Relaxed crystal structures

Na2Ti3O7 (P21/m), relaxed in PBEsol:
{"group": "P2_1/m", "cell": {"a": 8.55, "b": 3.783, "c": 9.104, "beta": 101.73}, "sites": [["Na", "2e", -0.0018, 0.25, 0.1591], ["Na", "2e", 0.1812, 0.25, 0.5849], ["Ti", "2e", 0.5304, 0.25, 0.2798], ["Ti", "2e", 0.6461, 0.25, 0.9849], ["Ti", "2e", 0.7486, 0.25, 0.6771], ["O", "2e", 0.3035, 0.25, 0.3165], ["O", "2e", 0.4147, 0.25, 0.0431], ["O", "2e", 0.5151, 0.25, 0.754], ["O", "2e", 0.648, 0.25, 0.4633], ["O", "2e", 0.718, 0.25, 0.188], ["O", "2e", 0.8246, 0.25, 0.9086], ["O", "2e", 0.9435, 0.25, 0.6527]]}
